Relaxed structures: Cmcm TiSi2(010) on Cmcm SnSe(111)

9 cells of TiSi2(010) on 3 of SnSe(111), with [20-1] along [11-2]; the film is strained by +1.1% and −4.5% in the plane and +1.4% along its normal. The learned potential PET-MAD placed the film on the substrate, for up to three pairs of terminations. DFT then relaxed up to 6 Å on each side of the interface, with the rest of the substrate held and the rest of the film rigid, and the same atoms of each slab alone.

The strained slab of Cmcm TiSi2(010) alone (72 Si and 36 Ti atoms), relaxed in r2SCAN+rVV10:
108
Lattice="4.4897 6.0574 0 -13.507 6.0574 0 0 0 25.6" pbc="T T F"
Si -0.148 1.999 6.935
Si -3.648 2.672 6.937
Si -7.149 3.345 6.937
Si 0.346 5.364 6.937
Si -3.154 6.037 6.935
Si -6.654 6.71 6.936
Si -10.154 7.383 6.937
Si -6.159 10.075 6.936
Si -9.659 10.748 6.936
Si 1.85 3.344 7.062
Si -1.651 4.018 7.061
Si -5.151 4.691 7.061
Si -8.652 5.364 7.061
Si -12.152 6.037 7.061
Si 2.344 6.71 7.061
Si -1.156 7.383 7.061
Si -4.657 8.056 7.061
Si -8.157 8.729 7.061
Ti -0.395 0.316 9.101
Ti 0.099 3.681 9.101
Ti -3.401 4.354 9.101
Ti -6.901 5.027 9.101
Ti -10.402 5.7 9.101
Ti 0.594 7.046 9.102
Ti -2.906 7.72 9.101
Ti -6.407 8.393 9.101
Ti -9.907 9.066 9.102
Si -1.898 2.335 9.635
Si -5.399 3.008 9.635
Si 2.097 5.027 9.635
Si -1.403 5.7 9.635
Si -4.904 6.373 9.635
Si -8.404 7.046 9.635
Si -11.905 7.72 9.635
Si -4.409 9.739 9.635
Si -7.91 10.412 9.635
Si -0.148 1.999 11.238
Si -3.648 2.672 11.238
Si -7.149 3.345 11.238
Si 0.347 5.364 11.238
Si -3.154 6.037 11.238
Si -6.654 6.71 11.238
Si -10.154 7.383 11.238
Si -6.159 10.075 11.238
Si -9.66 10.748 11.238
Ti 1.85 3.345 11.91
Ti -1.651 4.018 11.91
Ti -5.151 4.691 11.91
Ti -8.652 5.364 11.91
Ti -12.152 6.037 11.91
Ti 2.344 6.71 11.91
Ti -1.156 7.383 11.91
Ti -4.657 8.056 11.91
Ti -8.157 8.729 11.91
Si -0.394 0.316 13.896
Si -1.898 2.337 13.913
Si -5.398 3.01 13.913
Si 0.101 3.682 13.896
Si -3.4 4.355 13.896
Si -6.9 5.028 13.896
Si 2.097 5.029 13.913
Si -10.4 5.701 13.896
Si -1.403 5.702 13.913
Si -4.904 6.375 13.913
Si -8.404 7.048 13.913
Si 0.595 7.047 13.896
Si -11.905 7.722 13.913
Si -2.905 7.72 13.896
Si -6.405 8.393 13.896
Si -9.906 9.066 13.896
Si -4.409 9.741 13.913
Si -7.909 10.414 13.913
Ti -0.149 1.997 15.865
Ti -3.649 2.67 15.865
Ti -7.149 3.343 15.865
Ti 0.346 5.362 15.865
Ti -3.154 6.035 15.865
Ti -6.655 6.708 15.865
Ti -10.155 7.381 15.865
Ti -6.16 10.073 15.865
Ti -9.66 10.746 15.865
Si 1.848 3.343 16.584
Si -1.653 4.016 16.584
Si -5.153 4.689 16.584
Si -8.653 5.362 16.584
Si -12.154 6.036 16.584
Si 2.342 6.709 16.584
Si -1.158 7.382 16.584
Si -4.658 8.055 16.584
Si -8.159 8.728 16.584
Si -0.399 0.314 18.294
Si 0.095 3.679 18.294
Si -3.405 4.352 18.294
Si -6.905 5.025 18.294
Si -10.406 5.698 18.294
Si 0.59 7.044 18.294
Si -2.91 7.717 18.294
Si -6.411 8.39 18.294
Si -9.911 9.063 18.294
Ti -1.902 2.333 18.545
Ti -5.402 3.006 18.545
Ti 2.093 5.025 18.545
Ti -1.407 5.698 18.545
Ti -4.908 6.371 18.545
Ti -8.408 7.045 18.545
Ti -11.909 7.718 18.545
Ti -4.413 9.737 18.545
Ti -7.914 10.41 18.545
